Relaxed structures from a DFT study of these cases:
- trimethylaluminium adsorbed on a full inhibitor layer of (dimethylamino)trimethylsilane (bound by SiMe3(NMe2) + H* → SiC3H9* + C2H7N; 2.8 per nm²) on amorphous SiO2 with 4.1 OH per nm²
- the reaction O-H* + AlMe3 → O-AlMe2* + CH4 (AlMe3 = trimethylaluminium) at a full inhibitor layer of (dimethylamino)trimethylsilane (bound by SiMe3(NMe2) + H* → SiC3H9* + C2H7N; 2.8 per nm²) on amorphous SiO2 with 4.1 OH per nm²
- the reaction O-[C3H9Si]* + AlMe3 → O-AlMe2* + [C3H9Si]Me (AlMe3 = trimethylaluminium) at a full inhibitor layer of (dimethylamino)trimethylsilane (bound by SiMe3(NMe2) + H* → SiC3H9* + C2H7N; 2.8 per nm²) on amorphous SiO2 with 4.1 OH per nm²
- trimethylaluminium adsorbed on a full inhibitor layer of (dimethylamino)trimethylsilane (bound by SiMe3(NMe2) + H* → SiC3H9* + C2H7N; 2.8 per nm²), less one molecule per cell, on amorphous SiO2 with 4.1 OH per nm²
- the reaction O-H* + AlMe3 → O-AlMe2* + CH4 (AlMe3 = trimethylaluminium) at a full inhibitor layer of (dimethylamino)trimethylsilane (bound by SiMe3(NMe2) + H* → SiC3H9* + C2H7N; 2.8 per nm²), less one molecule per cell, on amorphous SiO2 with 4.1 OH per nm²
- the reaction O-[C3H9Si]* + AlMe3 → O-AlMe2* + [C3H9Si]Me (AlMe3 = trimethylaluminium) at a full inhibitor layer of (dimethylamino)trimethylsilane (bound by SiMe3(NMe2) + H* → SiC3H9* + C2H7N; 2.8 per nm²), less one molecule per cell, on amorphous SiO2 with 4.1 OH per nm²

They can include metastable forms and reference structures, such as a clean host or a free molecule. Learned potentials proposed many of the starting structures, and made any amorphous part.

A slab (AlC15H53O60Si33), relaxed in r2SCAN+rVV10 with the first 34 atoms held:
162
Lattice="12.0481 0 0 -0.1842 12.0409 0 0 0 30" pbc="T T F"
H 6.495 8.504 6
H 1.397 2.37 6.221
H 5.891 4.253 6.189
H 11.44 11.547 6.235
O 0.269 11.591 6.618
O 0.771 2.226 6.933
O 8.161 3.645 7.092
H 10.633 4.226 7.212
Si 6.606 3.958 7.436
Si 6.571 8.685 7.449
Si 0.771 0.764 7.654
O 7.192 10.182 7.744
H 2.94 4.14 7.884
Si 9.444 3.98 8.027
O 5.941 2.668 8.148
O 7.549 7.546 8.092
O 5.076 8.57 8.086
O 2.237 0.405 8.21
O 6.488 5.182 8.481
O 9.145 0.083 8.704
O 11.695 0.874 8.784
O 9.067 5.368 8.81
O 3.884 10.753 8.875
O 9.703 2.679 8.951
Si 7.654 6.183 8.968
Si 7.948 10.878 9.001
Si 3.326 0.06 9.346
Si 10.2 1.178 9.301
Si 4.285 9.267 9.312
O 8.806 9.659 9.647
O 2.968 8.441 9.835
O 6.863 11.426 10.101
O 5.329 9.28 10.562
O 2.308 11.819 10.685
Si 3.013 4.303 9.332
O 2.984 5.895 9.484
O 4.466 1.169 9.665
Si 5.358 2.52 9.656
O 4.387 3.757 9.987
O 1.815 3.578 10.151
O 7.306 6.474 10.511
Si 2.834 7.029 10.598
O 6.567 2.64 10.739
O 10.337 1.08 10.904
Si 9.209 9.495 11.221
O 1.399 6.779 11.331
O 10.68 10.049 11.537
O 11.768 3.245 11.561
O 4.129 7.038 11.589
Si 1.339 3.308 11.678
O 9.025 7.976 11.717
Si 7.108 11.488 11.713
O 9.073 3.177 11.794
Si 10.487 2.336 11.915
Si 7.676 7.104 11.947
Si 4.981 8.398 11.918
Si 7.602 2.46 11.964
Si 2.012 0.29 12.137
O 7.92 0.885 12.066
O 8.186 10.375 12.095
O 2.015 1.925 12.228
O 0.308 11.88 12.375
O 6.42 7.976 12.515
O 1.751 4.565 12.647
O 5.88 11.275 12.743
Si 1.201 6.1 12.809
Si 11.386 10.685 12.849
O 4.006 9.256 12.872
O 7.979 5.95 13.011
O 2.744 11.595 13.257
O 10.71 1.87 13.43
O 7.042 2.902 13.414
O 0.253 9.462 13.4
O 11.79 6.01 13.524
H 9.433 3.906 13.602
O 1.944 7.22 13.736
O 10.325 11.358 13.897
Si 3.392 10.275 13.96
Si 1.15 8.512 14.364
Si 5.948 11.372 14.388
Si 10.182 0.806 14.533
O 9.361 4.28 14.487
Si 8.617 5.725 14.479
H 4.115 3.484 14.637
O 6.088 0.89 14.789
O 8.642 1.227 14.841
Si 7.232 2.032 14.795
O 9.703 6.9 14.797
H 1.549 2.371 14.907
H 4.993 4.997 14.909
O 2.34 9.464 14.901
O 4.56 10.754 14.949
Si 11.272 6.543 15.002
O 7.196 10.596 15.012
H 1.24 11.618 15.23
C 4.411 4.211 15.399
O 0.084 7.882 15.405
O 7.518 5.738 15.66
H 0.488 3.491 15.763
H 3.503 4.675 15.791
H 9.763 9.101 15.836
O 10.945 0.968 15.925
C 1.175 2.654 15.895
H 7.277 4.827 15.893
O 6.893 2.989 16.053
O 11.472 5.495 16.192
C 1.146 11.701 16.312
H 3.839 7.368 16.405
H 2.031 3.007 16.47
H 6.906 7.837 16.454
H 10.084 10.716 16.487
C 9.475 9.821 16.601
Si 7.661 10.19 16.57
Si 0.357 1.183 16.679
H 4.319 1.168 16.71
H 0.63 10.809 16.677
H 2.154 11.721 16.731
Si 5.404 3.407 16.751
H 2.258 6.688 16.814
H 5.599 8.903 16.977
H 10.116 2.902 17.075
C 6.668 8.705 17.071
C 3.111 7.248 17.211
H 8.808 4.039 17.325
H 8.15 0.454 17.439
C 4.546 1.922 17.465
H 9.711 9.387 17.576
H 4.274 10.776 17.552
C 9.78 3.724 17.705
Si 10.919 5.192 17.737
H 9.095 6.854 17.685
C 7.331 11.642 17.693
H 6.29 11.962 17.654
H 6.168 5.548 17.798
H 3.603 2.241 17.921
H 0.008 8.878 17.935
H 3.587 6.601 17.958
Al 2.561 8.932 18.047
C 5.824 4.571 18.14
H 6.867 8.436 18.113
H 5.14 1.456 18.253
H 1.03 4.147 18.395
C 9.914 6.624 18.371
C 0.077 1.291 18.514
H 10.504 7.525 18.532
C 3.826 10.367 18.461
H 9.619 3.339 18.717
C 0.733 9.078 18.728
H 7.547 11.364 18.728
H 11.529 0.432 18.836
H 11.62 2.196 18.842
H 6.598 4.137 18.779
H 4.936 4.727 18.759
C 0.393 4.944 18.782
H 0.984 5.863 18.798
H 1.039 1.234 19.031
H 3.34 11.192 18.99
H 4.657 10.019 19.082
H 0.509 10.062 19.149
H 9.466 6.343 19.329
H 0.546 8.337 19.513
H 0.13 4.695 19.814

A slab (AlC15H53O60Si33), relaxed in r2SCAN+rVV10 with the first 34 atoms held:
162
Lattice="12.0481 0 0 -0.1842 12.0409 0 0 0 30" pbc="T T F"
H 6.495 8.504 6
H 1.397 2.37 6.221
H 5.891 4.253 6.189
H 11.44 11.547 6.235
O 0.269 11.591 6.618
O 0.771 2.226 6.933
O 8.161 3.645 7.092
H 10.633 4.226 7.212
Si 6.606 3.958 7.436
Si 6.571 8.685 7.449
Si 0.771 0.764 7.654
O 7.192 10.182 7.744
H 2.94 4.14 7.884
Si 9.444 3.98 8.027
O 5.941 2.668 8.148
O 7.549 7.546 8.092
O 5.076 8.57 8.086
O 2.237 0.405 8.21
O 6.488 5.182 8.481
O 9.145 0.083 8.704
O 11.695 0.874 8.784
O 9.067 5.368 8.81
O 3.884 10.753 8.875
O 9.703 2.679 8.951
Si 7.654 6.183 8.968
Si 7.948 10.878 9.001
Si 3.326 0.06 9.346
Si 10.2 1.178 9.301
Si 4.285 9.267 9.312
O 8.806 9.659 9.647
O 2.968 8.441 9.835
O 6.863 11.426 10.101
O 5.329 9.28 10.562
O 2.308 11.819 10.685
Si 3.006 4.3 9.328
O 3.016 5.896 9.455
O 4.471 1.162 9.663
Si 5.356 2.519 9.658
O 4.371 3.744 9.989
O 1.792 3.604 10.15
O 7.305 6.461 10.517
Si 2.852 7.019 10.573
O 6.543 2.646 10.761
O 10.337 1.102 10.909
Si 9.218 9.493 11.211
O 1.412 6.773 11.282
O 10.687 10.063 11.491
O 11.745 3.264 11.579
O 4.146 7.026 11.572
Si 1.314 3.321 11.675
O 9.028 7.975 11.707
Si 7.113 11.476 11.718
O 9.042 3.179 11.773
Si 10.454 2.365 11.936
Si 7.695 7.083 11.944
Si 4.982 8.39 11.91
Si 7.594 2.465 11.976
Si 2.015 0.301 12.131
O 7.89 0.88 12.07
O 8.204 10.372 12.096
O 1.991 1.932 12.212
O 0.333 11.843 12.404
O 6.422 7.959 12.525
O 1.741 4.574 12.643
Si 1.192 6.113 12.758
Si 11.39 10.65 12.826
O 5.916 11.205 12.781
O 4.002 9.234 12.872
O 8.015 5.96 13.043
O 2.798 11.627 13.221
O 10.698 1.854 13.439
O 7.043 2.864 13.449
O 11.744 6.073 13.383
O 0.184 9.378 13.362
O 1.945 7.217 13.7
Si 3.366 10.28 13.93
O 10.333 11.308 13.89
Si 1.128 8.49 14.342
Si 5.928 11.31 14.422
Si 10.201 0.76 14.52
Si 8.35 6.13 14.633
H 6.616 7.512 14.736
O 6.076 0.829 14.816
O 8.645 1.133 14.81
Si 7.243 1.941 14.784
O 9.734 6.967 14.781
O 2.252 9.536 14.838
H 4.131 3.042 14.86
H 4.813 4.675 14.884
Si 11.274 6.509 14.902
O 4.528 10.705 14.954
H 1.981 0.641 15.116
O 7.124 10.517 15.148
O 7.109 6.931 15.327
O 8.656 4.751 15.376
O 0.105 7.809 15.392
C 4.386 3.885 15.508
H 1.49 2.242 15.654
H 7.97 4.158 15.732
O 10.948 0.9 15.926
H 3.455 4.268 15.932
O 11.549 5.325 15.941
C 1.7 1.225 15.994
H 11.773 10.216 16.003
O 6.999 2.869 16.088
H 9.73 9.387 16.11
H 3.651 7.987 16.246
H 2.572 1.257 16.649
Si 0.223 0.475 16.838
Si 5.574 3.383 16.846
H 8.706 8.159 16.841
Si 7.517 10.294 16.757
C 8.997 9.206 16.896
C 0.129 10.662 16.911
H 1.151 10.307 17.035
H 2.23 7.388 17.069
H 3.761 6.521 17.207
C 3.313 7.518 17.173
H 5.935 8.453 17.167
H 8.917 0.357 17.313
H 4.759 1.079 17.313
H 10.137 3.095 17.434
H 6.419 5.661 17.352
H 5.172 10.064 17.423
H 7.179 0.577 17.501
H 1.452 3.524 17.48
Si 11.579 5.115 17.59
C 6.063 9.452 17.59
C 7.812 11.909 17.631
H 11.587 10.275 17.743
H 1.975 5.179 17.8
C 4.917 1.991 17.892
H 9.231 4.525 17.92
C 6.074 4.802 17.931
H 9.483 9.38 17.859
C 1.21 4.434 18.029
C 10.173 3.991 18.058
H 3 10.994 18.08
H 10.398 7.208 18.204
H 0.092 7.471 18.165
H 3.956 2.281 18.328
C 11.362 6.757 18.445
H 5.224 5.127 18.536
C -0.012 1.088 18.576
H 6.869 4.501 18.618
H 5.592 1.761 18.719
H 0.004 2.17 18.678
Al 3.809 8.605 18.73
H 6.287 9.377 18.659
H 7.895 11.701 18.703
H 11.089 0.723 18.982
C 3.071 10.408 19.001
H 10.239 3.682 19.104
H 1.275 4.209 19.097
H 0.792 0.677 19.194
H 2.062 10.369 19.427
H 11.4 6.62 19.53
H 3.687 10.98 19.703
H 5.491 7.097 19.991
C 4.638 7.722 20.273
H 3.922 7.054 20.768
H 4.983 8.426 21.035

A slab (AlC15H53O60Si33), relaxed in r2SCAN+rVV10 with the first 34 atoms held:
162
Lattice="12.0481 0 0 -0.1842 12.0409 0 0 0 30" pbc="T T F"
H 6.495 8.504 6
H 1.397 2.37 6.221
H 5.891 4.253 6.189
H 11.44 11.547 6.235
O 0.269 11.591 6.618
O 0.771 2.226 6.933
O 8.161 3.645 7.092
H 10.633 4.226 7.212
Si 6.606 3.958 7.436
Si 6.571 8.685 7.449
Si 0.771 0.764 7.654
O 7.192 10.182 7.744
H 2.94 4.14 7.884
Si 9.444 3.98 8.027
O 5.941 2.668 8.148
O 7.549 7.546 8.092
O 5.076 8.57 8.086
O 2.237 0.405 8.21
O 6.488 5.182 8.481
O 9.145 0.083 8.704
O 11.695 0.874 8.784
O 9.067 5.368 8.81
O 3.884 10.753 8.875
O 9.703 2.679 8.951
Si 7.654 6.183 8.968
Si 7.948 10.878 9.001
Si 3.326 0.06 9.346
Si 10.2 1.178 9.301
Si 4.285 9.267 9.312
O 8.806 9.659 9.647
O 2.968 8.441 9.835
O 6.863 11.426 10.101
O 5.329 9.28 10.562
O 2.308 11.819 10.685
Si 3.008 4.297 9.329
O 3.018 5.894 9.457
O 4.472 1.162 9.663
Si 5.357 2.517 9.658
O 4.373 3.742 9.991
O 1.794 3.599 10.149
O 7.3 6.46 10.515
Si 2.852 7.018 10.574
O 6.547 2.643 10.759
O 10.338 1.101 10.91
Si 9.214 9.492 11.212
O 1.412 6.772 11.281
O 10.685 10.054 11.5
O 11.746 3.26 11.581
O 4.144 7.027 11.574
Si 1.315 3.316 11.676
O 9.025 7.973 11.705
Si 7.111 11.478 11.717
O 9.046 3.177 11.775
Si 10.456 2.36 11.94
Si 7.691 7.082 11.941
Si 4.982 8.392 11.91
Si 7.597 2.465 11.976
Si 2.01 0.294 12.132
O 7.894 0.88 12.073
O 8.197 10.37 12.095
O 1.989 1.926 12.214
O 0.329 11.834 12.403
O 6.423 7.961 12.525
O 1.743 4.57 12.643
Si 1.193 6.109 12.756
Si 11.385 10.644 12.835
O 5.907 11.219 12.775
O 4.007 9.236 12.877
O 8.007 5.957 13.038
O 2.788 11.62 13.226
O 10.699 1.849 13.445
O 7.042 2.871 13.445
O 11.744 6.07 13.377
O 0.179 9.376 13.384
O 1.947 7.211 13.7
Si 3.365 10.277 13.936
O 10.324 11.307 13.892
Si 1.129 8.479 14.351
Si 5.92 11.327 14.416
Si 10.195 0.758 14.528
Si 8.344 6.144 14.625
H 6.631 7.55 14.722
O 6.068 0.845 14.815
O 8.642 1.149 14.821
Si 7.238 1.955 14.787
H 4.109 3.114 14.848
O 9.731 6.977 14.761
O 2.262 9.518 14.843
H 4.839 4.726 14.853
Si 11.264 6.501 14.894
O 4.525 10.717 14.956
H 1.954 0.744 15.057
O 7.125 10.536 15.128
O 7.113 6.961 15.314
O 8.64 4.77 15.378
O 0.111 7.786 15.399
C 4.39 3.955 15.487
H 1.423 2.323 15.625
H 7.95 4.175 15.725
O 10.943 0.876 15.937
C 1.678 1.31 15.948
H 3.471 4.37 15.91
O 11.501 5.301 15.922
H -0.127 10.216 16.025
O 6.984 2.892 16.084
H 9.799 9.608 16.078
H 3.407 8.099 16.485
H 2.568 1.367 16.578
H 8.86 8.25 16.673
Si 7.53 10.306 16.732
Si 0.251 0.507 16.828
Si 5.564 3.434 16.831
C 9.071 9.305 16.83
C 0.234 10.701 16.93
H 5.975 8.406 17.094
H 1.269 10.396 17.088
H 8.828 0.412 17.337
H 4.718 1.144 17.301
H 10.163 2.952 17.348
H 6.43 5.708 17.345
H 3.666 6.651 17.45
H 5.212 10.004 17.404
H 7.078 0.549 17.511
H 1.429 3.596 17.513
H 2.135 7.527 17.539
C 3.22 7.649 17.464
C 6.11 9.391 17.544
Si 11.468 5.065 17.568
C 7.742 11.918 17.637
H 9.161 4.316 17.837
H 1.851 5.281 17.813
H 9.529 9.421 17.814
H 11.689 10.308 17.758
C 4.877 2.058 17.877
C 6.066 4.853 17.918
C 10.131 3.84 17.982
C 1.128 4.497 18.048
H 11.695 7.498 18.07
H 3.151 11.141 18.126
H 3.914 2.359 18.3
H 10.03 6.951 18.271
C 11.075 6.673 18.426
H 5.204 5.187 18.501
C 0.038 1.112 18.572
H 6.84 4.548 18.627
H 6.35 9.282 18.607
H 5.54 1.824 18.713
H 0.048 2.192 18.683
H 7.824 11.697 18.707
Al 3.937 8.782 18.893
H 11.151 0.734 18.994
H 10.201 3.521 19.025
H 1.195 4.29 19.119
C 3.275 10.624 19.083
H 0.859 0.703 19.169
H 11.228 6.571 19.504
H 2.294 10.635 19.572
H 3.939 11.238 19.7
H 5.511 7.148 20.141
C 4.833 7.957 20.43
H 5.408 8.672 21.024
H 4.097 7.514 21.111

A slab (C12H44O60Si33), relaxed in r2SCAN+rVV10 with the first 34 atoms held:
149
Lattice="12.0481 0 0 -0.1842 12.0409 0 0 0 27.5" pbc="T T F"
H 6.495 8.504 6
H 1.397 2.37 6.221
H 5.891 4.253 6.189
H 11.44 11.547 6.235
O 0.269 11.591 6.618
O 0.771 2.226 6.933
O 8.161 3.645 7.092
H 10.633 4.226 7.212
Si 6.606 3.958 7.436
Si 6.571 8.685 7.449
Si 0.771 0.764 7.654
O 7.192 10.182 7.743
H 2.94 4.14 7.884
Si 9.444 3.98 8.027
O 5.941 2.668 8.148
O 7.549 7.546 8.092
O 5.076 8.57 8.086
O 2.237 0.405 8.21
O 6.488 5.182 8.481
O 9.145 0.083 8.704
O 11.695 0.874 8.784
O 9.067 5.368 8.81
O 3.884 10.753 8.875
O 9.703 2.679 8.951
Si 7.654 6.183 8.968
Si 7.948 10.878 9
Si 3.326 0.06 9.347
Si 10.2 1.178 9.301
Si 4.285 9.267 9.312
O 8.806 9.659 9.647
O 2.968 8.441 9.835
O 6.863 11.426 10.101
O 5.329 9.28 10.562
O 2.308 11.819 10.685
Si 3.02 4.299 9.329
O 3.038 5.894 9.46
O 4.475 1.16 9.665
Si 5.363 2.513 9.657
O 4.382 3.738 9.995
O 1.804 3.602 10.148
O 7.318 6.464 10.519
Si 2.862 7.021 10.574
O 6.572 2.638 10.74
O 10.334 1.078 10.905
Si 9.203 9.487 11.218
O 1.416 6.77 11.269
O 10.67 10.06 11.506
O 11.761 3.239 11.572
O 4.14 7.038 11.586
Si 1.332 3.314 11.673
O 9.03 7.971 11.724
Si 7.104 11.477 11.719
O 9.073 3.159 11.827
Si 10.49 2.319 11.933
Si 4.986 8.4 11.924
Si 7.597 2.447 11.972
Si 7.685 7.091 11.959
Si 1.994 0.297 12.126
O 7.916 0.873 12.062
O 8.179 10.36 12.099
O 2.007 1.929 12.215
O 0.292 11.88 12.36
O 6.424 7.967 12.516
O 1.748 4.574 12.637
Si 1.198 6.112 12.743
Si 11.381 10.672 12.822
O 5.894 11.263 12.773
O 4.01 9.252 12.887
O 8.001 5.948 13.033
O 2.725 11.596 13.234
O 10.724 1.831 13.442
O 7.021 2.878 13.422
O 11.744 6.068 13.354
O 0.232 9.435 13.352
H 9.375 3.829 13.636
O 1.933 7.218 13.696
O 10.326 11.312 13.9
Si 3.356 10.281 13.951
Si 1.128 8.504 14.332
Si 5.91 11.371 14.419
Si 10.186 0.762 14.537
O 9.272 4.186 14.526
Si 8.593 5.662 14.514
O 6.092 0.888 14.823
O 8.644 1.188 14.816
Si 7.251 2.018 14.804
H 4.033 2.856 14.885
Si 11.327 6.466 14.899
O 9.741 6.757 14.873
O 2.276 9.498 14.881
O 4.497 10.795 14.948
H 4.62 4.521 14.978
O 7.091 10.554 15.131
H 1.875 0.516 15.184
O 0.065 7.835 15.35
C 4.237 3.683 15.568
O 7.46 5.733 15.661
H 1.549 2.125 15.808
O 10.93 0.893 15.943
O 11.769 5.315 15.922
H 3.286 3.995 16.007
H 7.234 4.835 15.953
C 1.674 1.079 16.097
O 6.946 2.959 16.088
H 11.743 10.146 16.107
H 9.52 9.121 16.255
H 8.286 7.915 16.631
H 2.563 0.998 16.724
Si 7.339 10.195 16.749
Si 0.14 0.428 16.916
Si 5.469 3.207 16.877
H 5.372 8.706 16.909
C 8.656 8.908 16.886
C -0.038 10.616 17.053
H 4.852 0.813 17.206
H 10.122 3.174 17.271
H 0.944 10.237 17.346
H 8.896 12.037 17.345
H 7.417 0.542 17.492
C 5.76 9.543 17.496
H 1.456 3.447 17.626
H 9.248 4.669 17.589
Si 11.644 5.12 17.568
H 5.901 5.56 17.618
H 4.973 10.295 17.562
C 7.895 11.731 17.65
C 4.969 1.693 17.838
H 11.282 10.272 17.791
C 10.129 4.084 17.873
H 2.012 5.094 17.934
H 8.998 8.882 17.925
H 10.57 7.31 17.985
C 1.21 4.378 18.136
C 5.755 4.588 18.092
H 0.265 7.423 18.212
H 4.011 1.891 18.33
C 11.443 6.785 18.378
H 5.965 9.175 18.505
C 11.903 1.112 18.622
H 5.693 1.465 18.623
H 11.861 2.197 18.663
H 6.627 4.381 18.718
H 7.917 11.527 18.725
H 4.887 4.665 18.752
H 10.016 3.807 18.924
H 10.965 0.723 19.026
H 1.206 4.182 19.212
H 0.661 0.781 19.285
H 11.304 6.671 19.457

A slab (AlC15H53O60Si33), relaxed in r2SCAN+rVV10 with the first 34 atoms held:
162
Lattice="12.0481 0 0 -0.1842 12.0409 0 0 0 30" pbc="T T F"
H 6.495 8.504 6
H 1.397 2.37 6.221
H 5.891 4.253 6.189
H 11.44 11.547 6.235
O 0.269 11.591 6.618
O 0.771 2.226 6.933
O 8.161 3.645 7.092
H 10.633 4.226 7.212
Si 6.606 3.958 7.436
Si 6.571 8.685 7.449
Si 0.771 0.764 7.654
O 7.192 10.182 7.744
H 2.94 4.14 7.884
Si 9.444 3.98 8.027
O 5.941 2.668 8.148
O 7.549 7.546 8.092
O 5.076 8.57 8.086
O 2.237 0.405 8.21
O 6.488 5.182 8.481
O 9.145 0.083 8.704
O 11.695 0.874 8.784
O 9.067 5.368 8.81
O 3.884 10.753 8.875
O 9.703 2.679 8.951
Si 7.654 6.183 8.968
Si 7.948 10.878 9.001
Si 3.326 0.06 9.346
Si 10.2 1.178 9.301
Si 4.285 9.267 9.312
O 8.806 9.659 9.647
O 2.968 8.441 9.835
O 6.863 11.426 10.101
O 5.329 9.28 10.562
O 2.308 11.819 10.685
Si 3.008 4.296 9.325
O 3.006 5.89 9.462
O 4.469 1.164 9.663
Si 5.359 2.516 9.66
O 4.377 3.746 9.98
O 1.799 3.583 10.139
O 7.329 6.442 10.532
Si 2.842 7.024 10.57
O 6.541 2.64 10.771
O 10.33 1.081 10.908
Si 9.194 9.474 11.22
O 1.394 6.782 11.268
O 11.739 3.244 11.543
O 10.672 10.027 11.505
O 4.126 7.051 11.565
Si 1.308 3.305 11.658
O 9.012 7.962 11.739
Si 7.108 11.483 11.712
O 9.047 3.179 11.761
Si 10.45 2.351 11.912
Si 4.982 8.397 11.916
Si 7.595 2.461 11.986
Si 7.678 7.063 11.983
Si 1.995 0.293 12.126
O 7.908 0.88 12.07
O 8.184 10.367 12.097
O 1.986 1.926 12.216
H 5.072 4.872 12.245
O 0.294 11.866 12.346
O 6.411 7.948 12.519
O 1.696 4.569 12.622
Si 1.163 6.109 12.732
O 5.874 11.245 12.732
Si 11.387 10.659 12.808
O 3.998 9.243 12.877
O 7.985 5.942 13.09
O 2.721 11.592 13.244
C 4.787 4.694 13.278
O 10.685 1.896 13.442
H 4.439 3.669 13.389
O 11.712 6.068 13.355
O 0.231 9.428 13.368
O 7.081 2.872 13.459
H 3.995 5.381 13.559
O 1.914 7.197 13.697
H 5.647 4.851 13.922
Si 3.36 10.27 13.947
O 10.337 11.325 13.872
H 9.706 3.89 14.267
Si 1.127 8.489 14.34
Si 5.907 11.387 14.371
Si 10.207 0.769 14.514
Si 8.463 5.729 14.632
O 6.07 0.903 14.746
O 8.664 1.137 14.824
Si 7.28 1.989 14.821
O 9.007 4.206 14.848
Si 11.305 6.462 14.904
O 9.722 6.74 14.893
O 2.289 9.475 14.879
O 4.524 10.765 14.934
O 7.148 10.645 15.06
H 2.015 0.693 15.191
O 0.062 7.818 15.36
H 3.999 2.812 15.487
O 7.308 6.037 15.689
H 1.544 2.279 15.791
H 4.533 4.457 15.805
H 9.728 9.597 15.827
O 11.005 0.905 15.893
O 11.723 5.278 15.905
C 1.729 1.244 16.089
H -0.121 10.191 16.084
O 7.008 2.753 16.21
C 4.28 3.512 16.277
H 4.114 6.746 16.319
H 8.779 8.212 16.312
C 9.026 9.235 16.582
Si 7.581 10.377 16.645
H 2.59 1.232 16.759
H 5.62 8.89 16.834
Si 0.228 0.494 16.873
H 3.405 3.667 16.907
C 0.179 10.687 17.006
H 4.782 0.45 17.056
Si 5.686 2.773 17.222
Al 6.56 6.494 17.166
H 1.204 10.384 17.229
H 9.353 0.098 17.348
H 10.196 3.042 17.325
C 4.616 6.604 17.28
H 7.728 0.732 17.457
H 9.192 4.459 17.502
H 9.548 9.222 17.539
C 6.066 9.666 17.462
Si 11.563 5.104 17.556
H 5.29 10.426 17.565
C 8.142 11.878 17.595
H 1.418 3.5 17.743
H 4.206 5.696 17.724
H 11.582 10.299 17.797
C 5.104 1.116 17.857
C 10.108 3.987 17.863
H 10.43 7.287 17.894
H 4.333 7.432 17.934
H 1.915 5.178 17.996
C 1.13 4.445 18.201
H 0.117 7.421 18.171
C 11.295 6.779 18.323
H 5.834 0.6 18.478
H 4.232 1.317 18.49
H 6.91 4.55 18.541
H 6.265 9.256 18.453
C 11.963 1.116 18.6
H 11.895 2.196 18.693
C 6.253 3.701 18.737
C 7.653 6.866 18.745
H 8.108 7.857 18.724
H 8.11 11.613 18.659
H 9.983 3.769 18.928
H 8.465 6.154 18.899
H 11.041 0.684 18.996
H 0.735 0.775 19.239
H 5.419 4.051 19.348
H 1.086 4.296 19.283
H 6.854 3.021 19.351
H 11.121 6.685 19.398
H 7.01 6.824 19.63
